Relaxed structures: amorphous La0.5Sr0.5O0.76N0.33 on 4H-SiC

The learned potential PET-MAD made the insulator by melting and quenching. DFT then relaxed each cell, the stacks only partly.

A periodic stack with two interfaces, and hydrogen caps where the channel is cut (C120H24La22N18O40Si120Sr22), relaxed in r2SCAN:
366
Lattice="9.2284 5.328 0 -9.2284 5.328 0 0 0 52.1371" pbc="T T T"
Si -1.719 2.78 0.117
Si -4.381 2.801 0.154
Si -3.065 5.119 0.163
Si 3.1 5.347 0.331
C -0.059 1.828 0.489
C 7.649 4.434 0.502
C -7.71 4.453 0.492
C -3.087 7.026 0.523
C 0.024 7.126 0.518
C 3.167 7.158 0.501
C 3.043 1.785 0.6
C 4.62 4.409 0.624
C 1.547 4.453 0.604
C -4.672 4.481 0.788
C -1.464 4.479 0.772
C 6.17 7.058 0.799
Si 0 7.12 2.435
Si -1.539 9.764 2.435
Si 1.523 9.767 2.43
Si -0.016 1.783 2.458
Si 3.066 1.772 2.484
Si 1.536 4.437 2.53
Si 4.62 4.427 2.539
Si -3.075 7.079 2.467
Si 3.092 7.123 2.513
Si -4.629 4.451 2.598
Si -1.522 4.453 2.589
Si 6.162 7.09 2.603
C -1.538 0.888 3.142
C 1.538 0.888 3.142
C -6.152 3.552 3.142
C -3.076 3.552 3.142
C 0 3.552 3.142
C 3.076 3.552 3.142
C 6.152 3.552 3.142
C -4.614 6.216 3.142
C -1.538 6.216 3.142
C 1.538 6.216 3.142
C 4.614 6.216 3.142
C 0 8.88 3.142
Si -1.538 0.888 5.036
Si 1.538 0.888 5.036
Si -6.152 3.552 5.036
Si -3.076 3.552 5.036
Si 0 3.552 5.036
Si 3.076 3.552 5.036
Si 6.152 3.552 5.036
Si -4.614 6.216 5.036
Si -1.538 6.216 5.036
Si 1.538 6.216 5.036
Si 4.614 6.216 5.036
Si 0 8.88 5.036
C -3.076 1.776 5.666
C 0 1.776 5.666
C 3.076 1.776 5.666
C -7.69 4.44 5.666
C -4.614 4.44 5.666
C -1.538 4.44 5.666
C 1.538 4.44 5.666
C 4.614 4.44 5.666
C 7.69 4.44 5.666
C -3.076 7.104 5.666
C 0 7.104 5.666
C 3.076 7.104 5.666
Si -3.076 1.776 7.554
Si 0 1.776 7.554
Si 3.076 1.776 7.554
Si -7.69 4.44 7.554
Si -4.614 4.44 7.554
Si -1.538 4.44 7.554
Si 1.538 4.44 7.554
Si 4.614 4.44 7.554
Si 7.69 4.44 7.554
Si -3.076 7.104 7.554
Si 0 7.104 7.554
Si 3.076 7.104 7.554
C 0 0 8.178
C -4.614 2.664 8.178
C -1.538 2.664 8.178
C 1.538 2.664 8.178
C 4.614 2.664 8.178
C -6.152 5.328 8.178
C -3.076 5.328 8.178
C 0 5.328 8.178
C 3.076 5.328 8.178
C 6.152 5.328 8.178
C -1.538 7.992 8.178
C 1.538 7.992 8.178
Si 0 0 10.071
Si -4.614 2.664 10.071
Si -1.538 2.664 10.071
Si 1.538 2.664 10.071
Si 4.614 2.664 10.071
Si -6.152 5.328 10.071
Si -3.076 5.328 10.071
Si 0 5.328 10.071
Si 3.076 5.328 10.071
Si 6.152 5.328 10.071
Si -1.538 7.992 10.071
Si 1.538 7.992 10.071
C -3.076 1.776 10.702
C 0 1.776 10.702
C 3.076 1.776 10.702
C -7.69 4.44 10.702
C -4.614 4.44 10.702
C -1.538 4.44 10.702
C 1.538 4.44 10.702
C 4.614 4.44 10.702
C 7.69 4.44 10.702
C -3.076 7.104 10.702
C 0 7.104 10.702
C 3.076 7.104 10.702
H -3.076 1.776 11.772
H 0 1.776 11.772
H 3.076 1.776 11.772
H -7.69 4.44 11.772
H -4.614 4.44 11.772
H -1.538 4.44 11.772
H 1.538 4.44 11.772
H 4.614 4.44 11.772
H 7.69 4.44 11.772
H -3.076 7.104 11.772
H 0 7.104 11.772
H 3.076 7.104 11.772
H -3.076 1.776 15.632
H 0 1.776 15.632
H 3.076 1.776 15.632
H -7.69 4.44 15.632
H -4.614 4.44 15.632
H -1.538 4.44 15.632
H 1.538 4.44 15.632
H 4.614 4.44 15.632
H 7.69 4.44 15.632
H -3.076 7.104 15.632
H 0 7.104 15.632
H 3.076 7.104 15.632
C -3.076 1.776 16.702
C 0 1.776 16.702
C 3.076 1.776 16.702
C -7.69 4.44 16.702
C -4.614 4.44 16.702
C -1.538 4.44 16.702
C 1.538 4.44 16.702
C 4.614 4.44 16.702
C 7.69 4.44 16.702
C -3.076 7.104 16.702
C 0 7.104 16.702
C 3.076 7.104 16.702
Si 0 0 17.333
Si -4.614 2.664 17.333
Si -1.538 2.664 17.333
Si 1.538 2.664 17.333
Si 4.614 2.664 17.333
Si -6.152 5.328 17.333
Si -3.076 5.328 17.333
Si 0 5.328 17.333
Si 3.076 5.328 17.333
Si 6.152 5.328 17.333
Si -1.538 7.992 17.333
Si 1.538 7.992 17.333
C 0 0 19.227
C -4.614 2.664 19.227
C -1.538 2.664 19.227
C 1.538 2.664 19.227
C 4.614 2.664 19.227
C -6.152 5.328 19.227
C -3.076 5.328 19.227
C 0 5.328 19.227
C 3.076 5.328 19.227
C 6.152 5.328 19.227
C -1.538 7.992 19.227
C 1.538 7.992 19.227
Si -3.076 1.776 19.85
Si 0 1.776 19.85
Si 3.076 1.776 19.85
Si -7.69 4.44 19.85
Si -4.614 4.44 19.85
Si -1.538 4.44 19.85
Si 1.538 4.44 19.85
Si 4.614 4.44 19.85
Si 7.69 4.44 19.85
Si -3.076 7.104 19.85
Si 0 7.104 19.85
Si 3.076 7.104 19.85
C -3.076 1.776 21.738
C 0 1.776 21.738
C 3.076 1.776 21.738
C -7.69 4.44 21.738
C -4.614 4.44 21.738
C -1.538 4.44 21.738
C 1.538 4.44 21.738
C 4.614 4.44 21.738
C 7.69 4.44 21.738
C -3.076 7.104 21.738
C 0 7.104 21.738
C 3.076 7.104 21.738
Si -1.538 0.888 22.369
Si 1.538 0.888 22.369
Si -6.152 3.552 22.369
Si -3.076 3.552 22.369
Si 0 3.552 22.369
Si 3.076 3.552 22.369
Si 6.152 3.552 22.369
Si -4.614 6.216 22.369
Si -1.538 6.216 22.369
Si 1.538 6.216 22.369
Si 4.614 6.216 22.369
Si 0 8.88 22.369
C -1.538 0.888 24.262
C 1.538 0.888 24.262
C -6.152 3.552 24.262
C -3.076 3.552 24.262
C 0 3.552 24.262
C 3.076 3.552 24.262
C 6.152 3.552 24.262
C -4.614 6.216 24.262
C -1.538 6.216 24.262
C 1.538 6.216 24.262
C 4.614 6.216 24.262
C 0 8.88 24.262
Si -1.538 4.426 24.786
Si -3.092 7.116 24.812
Si 0.008 7.111 24.793
Si -0.004 1.754 24.93
Si 3.075 1.785 24.937
Si -7.681 4.439 24.943
Si 4.619 4.442 24.936
Si -4.596 4.453 24.921
Si 1.519 4.451 24.921
Si 3.089 7.098 24.912
Si 6.145 7.101 24.914
Si -1.544 9.743 24.934
C -1.54 4.391 26.594
C -3.121 7.136 26.634
C 0.034 7.122 26.602
C -3.089 1.791 26.806
C 4.623 4.448 26.841
C 3.104 7.088 26.814
C -0.03 1.714 26.854
C 3.067 1.82 26.865
C -7.64 4.413 26.879
C -4.547 4.496 26.884
C 1.464 4.477 26.897
C -1.556 9.68 26.878
Si -2.889 5.446 27.238
Si -1.559 2.697 27.347
Si -0.207 5.434 27.267
Si -1.532 7.777 27.272
Si 1.527 7.91 27.37
Si -4.612 2.696 27.482
Si 1.47 2.666 27.456
Si 3.086 5.307 27.469
Si -6.101 5.38 27.522
Si 6.165 5.361 27.538
Si -4.549 8.005 27.51
Si -0.01 10.514 27.582
N -1.513 6.165 28.525
O 1.297 7.537 28.946
O -1.57 3.051 28.956
O 1.339 2.71 29.118
O -4.677 2.842 29.118
O 3.043 5.216 29.129
O -5.996 5.496 29.166
N 6.266 5.482 29.236
N -4.237 7.916 29.201
N -0.065 10.309 29.275
Sr -3.138 4.311 30.15
La -2.469 8.966 30.248
La -0.54 1.518 30.348
La 1.16 5.641 30.308
Sr 1.905 9.298 30.392
La 3.06 2.228 30.512
Sr 4.536 6.388 30.666
O 2.247 7.081 31.646
O -7.706 6.001 31.819
O -2.252 2.758 31.95
O 1.755 3.887 31.889
O 5.474 4.525 32.169
Sr -0.222 3.868 33.42
La 6.56 6.324 33.561
La 3.404 4.366 33.686
Sr 2.408 7.601 33.97
La -7.72 6.084 34.113
O 3.335 2.198 34.483
O 1.185 5.51 34.523
N 4.538 6.341 34.487
N -0.609 1.807 34.82
N 1.079 9.402 35.526
La 0.088 6.859 36.259
Sr -4.643 6.986 36.533
La -2.275 3.708 36.685
La -0.012 0.483 36.926
N -2.058 6 36.889
Sr 4.144 6.223 37.096
O -4.403 3.37 37.51
O 4.264 3.784 37.512
O -6.976 6.349 37.741
Sr 2.494 9.134 37.792
N 1.652 6.437 37.876
Sr 1.783 3.635 37.973
N -0.862 3.247 38.447
O 8.071 5.002 38.683
La 5.695 4.181 39.469
Sr -1.294 5.683 39.498
O 4.708 6.164 39.591
Sr -3.95 3.234 39.961
La -0.73 1.631 40.175
Sr -5.93 6.199 40.186
La 2.362 6.622 40.405
N 2.734 8.897 40.632
O 4.141 3.078 40.828
O 1.38 1.991 40.964
O -3.268 5.462 41.027
O 0.075 6.656 41.245
Sr 0.043 9.093 41.438
O 6.846 4.216 41.602
N -2.335 2.281 41.656
La 2.353 3.543 42.442
Sr -3.416 7.489 42.542
La 5.637 5.96 42.74
N 3.114 6.3 42.773
La -2.088 4.144 42.909
La 3.165 8.69 43.259
Sr 0.5 6.347 43.66
O 0.295 3.878 43.784
N 0.846 8.91 43.827
O 3.746 2.632 43.863
N -3.747 3.528 44.325
O -1.9 6.992 44.525
O 6.301 5.159 44.879
La -0.955 9.044 45.278
Sr 0.418 2.374 45.647
Sr 4.481 3.843 45.782
Sr -3.362 5.469 46.07
Sr 5.717 7.225 46.302
O -1.298 1.802 47.294
O 1.311 3.435 47.527
O -4.614 7.407 47.545
O -0.214 8.935 47.499
O 4.402 5.46 47.735
O -4.549 4.051 47.911
O -1.711 5.244 48.038
La 3.26 3.614 48.816
La -0.573 3.287 48.91
Sr -7.526 4.711 48.923
Sr 7.232 4.739 48.919
La -0.124 6.947 48.892
La -3.781 5.9 49.23
Sr 4.232 7.431 49.318
N -1.698 7.843 50.212
N 1.8 7.853 50.185
O -0.115 0.144 50.338
O 1.549 2.781 50.396
O 4.56 2.659 50.474
O -0.11 5.1 50.522
O -5.803 5.289 50.512
O 5.789 5.74 50.555
N -3.079 3.567 51.078
Si -1.571 7.951 51.894
Si 1.58 7.988 51.865
Si 1.532 2.674 52.017
Si 9.175 5.357 51.965
Si -6.132 5.34 52.103
Si -0.001 5.343 52.118
Si 6.1 5.388 52.108
Si -4.635 7.947 52.088

A periodic stack with two interfaces, and hydrogen caps where the channel is cut (C120H24La22N18O40Si120Sr22), relaxed in r2SCAN:
366
Lattice="9.2284 5.328 0 -9.2284 5.328 0 0 0 51.3877" pbc="T T T"
Si 1.617 2.349 0.041
Si -1.589 7.977 0.019
Si -6.295 5.561 0.076
Si 1.567 7.995 0.403
C -3.07 1.83 0.534
C 1.557 4.346 0.482
C -1.546 4.476 0.521
C -0.032 1.694 0.588
C 7.652 4.423 0.623
C -4.685 4.518 0.554
C 4.628 4.483 0.61
C -3.103 7.106 0.615
C 0.008 7.085 0.605
C 3.104 7.101 0.647
C -7.691 4.445 0.682
C 3.175 1.855 0.849
Si -1.541 4.444 2.448
Si -3.068 1.788 2.455
Si -0.016 1.762 2.485
Si 1.542 4.401 2.456
Si 4.618 4.442 2.493
Si 7.674 4.444 2.5
Si -4.625 4.464 2.479
Si -3.09 7.104 2.495
Si -0.007 7.094 2.543
Si 3.103 1.792 2.621
Si -7.688 4.447 2.579
Si 3.091 7.098 2.557
C -1.538 0.888 3.142
C 1.538 0.888 3.142
C -6.152 3.552 3.142
C -3.076 3.552 3.142
C 0 3.552 3.142
C 3.076 3.552 3.142
C 6.152 3.552 3.142
C -4.614 6.216 3.142
C -1.538 6.216 3.142
C 1.538 6.216 3.142
C 4.614 6.216 3.142
C 0 8.88 3.142
Si -1.538 0.888 5.036
Si 1.538 0.888 5.036
Si -6.152 3.552 5.036
Si -3.076 3.552 5.036
Si 0 3.552 5.036
Si 3.076 3.552 5.036
Si 6.152 3.552 5.036
Si -4.614 6.216 5.036
Si -1.538 6.216 5.036
Si 1.538 6.216 5.036
Si 4.614 6.216 5.036
Si 0 8.88 5.036
C -3.076 1.776 5.666
C 0 1.776 5.666
C 3.076 1.776 5.666
C -7.69 4.44 5.666
C -4.614 4.44 5.666
C -1.538 4.44 5.666
C 1.538 4.44 5.666
C 4.614 4.44 5.666
C 7.69 4.44 5.666
C -3.076 7.104 5.666
C 0 7.104 5.666
C 3.076 7.104 5.666
Si -3.076 1.776 7.554
Si 0 1.776 7.554
Si 3.076 1.776 7.554
Si -7.69 4.44 7.554
Si -4.614 4.44 7.554
Si -1.538 4.44 7.554
Si 1.538 4.44 7.554
Si 4.614 4.44 7.554
Si 7.69 4.44 7.554
Si -3.076 7.104 7.554
Si 0 7.104 7.554
Si 3.076 7.104 7.554
C 0 0 8.178
C -4.614 2.664 8.178
C -1.538 2.664 8.178
C 1.538 2.664 8.178
C 4.614 2.664 8.178
C -6.152 5.328 8.178
C -3.076 5.328 8.178
C 0 5.328 8.178
C 3.076 5.328 8.178
C 6.152 5.328 8.178
C -1.538 7.992 8.178
C 1.538 7.992 8.178
Si 0 0 10.071
Si -4.614 2.664 10.071
Si -1.538 2.664 10.071
Si 1.538 2.664 10.071
Si 4.614 2.664 10.071
Si -6.152 5.328 10.071
Si -3.076 5.328 10.071
Si 0 5.328 10.071
Si 3.076 5.328 10.071
Si 6.152 5.328 10.071
Si -1.538 7.992 10.071
Si 1.538 7.992 10.071
C -3.076 1.776 10.702
C 0 1.776 10.702
C 3.076 1.776 10.702
C -7.69 4.44 10.702
C -4.614 4.44 10.702
C -1.538 4.44 10.702
C 1.538 4.44 10.702
C 4.614 4.44 10.702
C 7.69 4.44 10.702
C -3.076 7.104 10.702
C 0 7.104 10.702
C 3.076 7.104 10.702
H -3.076 1.776 11.772
H 0 1.776 11.772
H 3.076 1.776 11.772
H -7.69 4.44 11.772
H -4.614 4.44 11.772
H -1.538 4.44 11.772
H 1.538 4.44 11.772
H 4.614 4.44 11.772
H 7.69 4.44 11.772
H -3.076 7.104 11.772
H 0 7.104 11.772
H 3.076 7.104 11.772
H -3.076 1.776 15.632
H 0 1.776 15.632
H 3.076 1.776 15.632
H -7.69 4.44 15.632
H -4.614 4.44 15.632
H -1.538 4.44 15.632
H 1.538 4.44 15.632
H 4.614 4.44 15.632
H 7.69 4.44 15.632
H -3.076 7.104 15.632
H 0 7.104 15.632
H 3.076 7.104 15.632
C -3.076 1.776 16.702
C 0 1.776 16.702
C 3.076 1.776 16.702
C -7.69 4.44 16.702
C -4.614 4.44 16.702
C -1.538 4.44 16.702
C 1.538 4.44 16.702
C 4.614 4.44 16.702
C 7.69 4.44 16.702
C -3.076 7.104 16.702
C 0 7.104 16.702
C 3.076 7.104 16.702
Si 0 0 17.333
Si -4.614 2.664 17.333
Si -1.538 2.664 17.333
Si 1.538 2.664 17.333
Si 4.614 2.664 17.333
Si -6.152 5.328 17.333
Si -3.076 5.328 17.333
Si 0 5.328 17.333
Si 3.076 5.328 17.333
Si 6.152 5.328 17.333
Si -1.538 7.992 17.333
Si 1.538 7.992 17.333
C 0 0 19.227
C -4.614 2.664 19.227
C -1.538 2.664 19.227
C 1.538 2.664 19.227
C 4.614 2.664 19.227
C -6.152 5.328 19.227
C -3.076 5.328 19.227
C 0 5.328 19.227
C 3.076 5.328 19.227
C 6.152 5.328 19.227
C -1.538 7.992 19.227
C 1.538 7.992 19.227
Si -3.076 1.776 19.85
Si 0 1.776 19.85
Si 3.076 1.776 19.85
Si -7.69 4.44 19.85
Si -4.614 4.44 19.85
Si -1.538 4.44 19.85
Si 1.538 4.44 19.85
Si 4.614 4.44 19.85
Si 7.69 4.44 19.85
Si -3.076 7.104 19.85
Si 0 7.104 19.85
Si 3.076 7.104 19.85
C -3.076 1.776 21.738
C 0 1.776 21.738
C 3.076 1.776 21.738
C -7.69 4.44 21.738
C -4.614 4.44 21.738
C -1.538 4.44 21.738
C 1.538 4.44 21.738
C 4.614 4.44 21.738
C 7.69 4.44 21.738
C -3.076 7.104 21.738
C 0 7.104 21.738
C 3.076 7.104 21.738
Si -1.538 0.888 22.369
Si 1.538 0.888 22.369
Si -6.152 3.552 22.369
Si -3.076 3.552 22.369
Si 0 3.552 22.369
Si 3.076 3.552 22.369
Si 6.152 3.552 22.369
Si -4.614 6.216 22.369
Si -1.538 6.216 22.369
Si 1.538 6.216 22.369
Si 4.614 6.216 22.369
Si 0 8.88 22.369
C -1.538 0.888 24.262
C 1.538 0.888 24.262
C -6.152 3.552 24.262
C -3.076 3.552 24.262
C 0 3.552 24.262
C 3.076 3.552 24.262
C 6.152 3.552 24.262
C -4.614 6.216 24.262
C -1.538 6.216 24.262
C 1.538 6.216 24.262
C 4.614 6.216 24.262
C 0 8.88 24.262
Si -4.601 4.445 24.807
Si -7.705 4.451 24.801
Si 0.034 7.127 24.814
Si 3.081 7.088 24.794
Si -1.537 4.431 24.921
Si 1.513 4.443 24.935
Si 4.604 4.437 24.946
Si -6.157 7.08 24.943
Si -3.07 7.104 24.912
Si 6.134 7.105 24.946
Si -0.001 1.771 24.964
Si -1.539 9.752 24.975
C -7.728 4.485 26.601
C -4.567 4.455 26.614
C 3.096 7.048 26.6
C 0.154 7.203 26.635
C -1.556 4.436 26.844
C -3.042 7.074 26.814
C -0.012 1.757 26.901
C 4.552 4.417 26.878
C 1.456 4.463 26.882
C -6.154 7.032 26.926
C 6.085 7.107 26.927
C -1.54 9.715 26.985
Si 1.756 8.123 27.187
Si -6.149 5.091 27.284
Si 4.424 8.091 27.294
Si -3.129 5.29 27.417
Si 2.978 5.401 27.433
Si -0.116 5.544 27.37
Si -1.393 7.801 27.433
Si -1.57 2.639 27.536
Si -4.586 7.939 27.49
Si 1.53 2.665 27.558
Si 6.082 5.291 27.584
Si 0.084 10.591 27.567
N -6.127 3.542 28.469
N -0.816 6.543 28.826
O -3.415 5.161 29.025
O 2.739 5.769 29.009
O -4.476 7.864 29.119
O -1.65 2.628 29.192
O 1.637 2.766 29.204
N -8.733 5.049 29.204
O 5.938 5.287 29.221
Sr -0.109 4.238 30.186
Sr 1.239 7.745 30.292
Sr 3.946 4.349 30.363
La -6.902 5.935 30.438
Sr -3.714 3.318 30.547
Sr 7.865 5.799 30.55
La -2.598 6.929 30.464
O -6.749 3.974 31.729
O -2.098 5.065 31.744
O -0.927 8.059 31.832
O 1.339 5.431 31.872
O -5.471 7.395 31.914
N 0.246 1.588 32.341
O 5.663 7.23 32.577
La 1.85 3.336 32.954
La -0.337 6.198 33.299
Sr 0.663 9.806 33.471
Sr 3.452 7.946 33.602
La -1.493 2.34 33.709
La -4.782 6.617 34.016
N 0.109 4.011 34.432
O 1.111 7.514 34.567
N -6.326 5.249 34.785
N 3.443 3.196 34.895
Sr 5.318 5.102 35.268
O 8.06 5.868 35.351
Sr 1.362 1.708 35.885
Sr 1.934 5.264 35.88
O 3.886 6.873 35.91
Sr 2.724 9.015 36.684
La 7.944 5.066 37.583
La -2.621 3.795 37.683
N 5.691 4.573 37.698
O 1.719 3.819 37.836
O -7.946 5.487 37.845
Sr 3.979 2.798 38.054
N -1.971 1.73 38.694
N -4.672 3.733 38.652
La 4.863 6.472 38.882
O -1.663 5.24 39.058
Sr 0.569 2.098 39.193
La 0.635 5.457 39.375
La -6.787 4.322 40.13
O -5.366 7.284 40.339
N 1.532 7.444 40.475
Sr -3.516 5.372 40.736
O 0.471 0.336 40.904
N 1.116 4.134 41.135
O 5.101 5.786 41.098
La -1.772 1.231 41.687
Sr 5.318 3.434 41.719
La 2.083 2.181 42.071
O -5.609 4.724 42.148
La -0.286 8.166 42.096
O -2.687 3.356 42.238
La 2.675 5.959 42.298
O -2.265 6.946 42.305
Sr -0.639 4.432 43.096
O -0.035 2.072 43.321
O 7.317 4.794 43.303
N 3.39 3.713 43.417
N 0.631 6.768 43.511
La -4.295 3.751 43.762
O 3.98 7.053 44.232
Sr 5.31 5.097 44.826
Sr -0.463 0.628 45.03
La -2.118 6.941 44.976
O -2.488 4.746 45.129
La 2.991 2.885 45.566
Sr 1.895 6.874 45.628
N -4.017 7.785 46.164
O 1.018 1.871 46.751
O 3.133 4.914 46.79
O 6.696 5.712 46.791
N -0.722 7.356 46.999
O 2.729 8.215 47.516
Sr -1.619 4.865 48.121
La 4.469 6.537 48.145
La -3.018 8.611 48.139
La -0.695 1.018 48.315
Sr -5.534 4.99 48.555
Sr 2.074 3.569 48.725
La 0.595 7.738 48.732
N -1.241 2.766 49.516
O -3.322 5.41 49.635
O 0.192 5.452 49.63
O 4.471 2.781 49.733
O -4.8 2.868 49.733
O 6.17 5.366 49.661
O 3.109 5.513 49.731
O -1.576 7.821 49.797
O 0.018 10.035 49.772
N -7.126 6.491 50.087
Si -1.486 2.698 51.203
Si -4.623 2.747 51.343
Si 0.034 5.29 51.265
Si -3.132 5.371 51.261
Si 6.149 5.364 51.308
Si 4.606 2.713 51.365
Si 3.098 5.333 51.354
Si -0.018 10.531 51.352
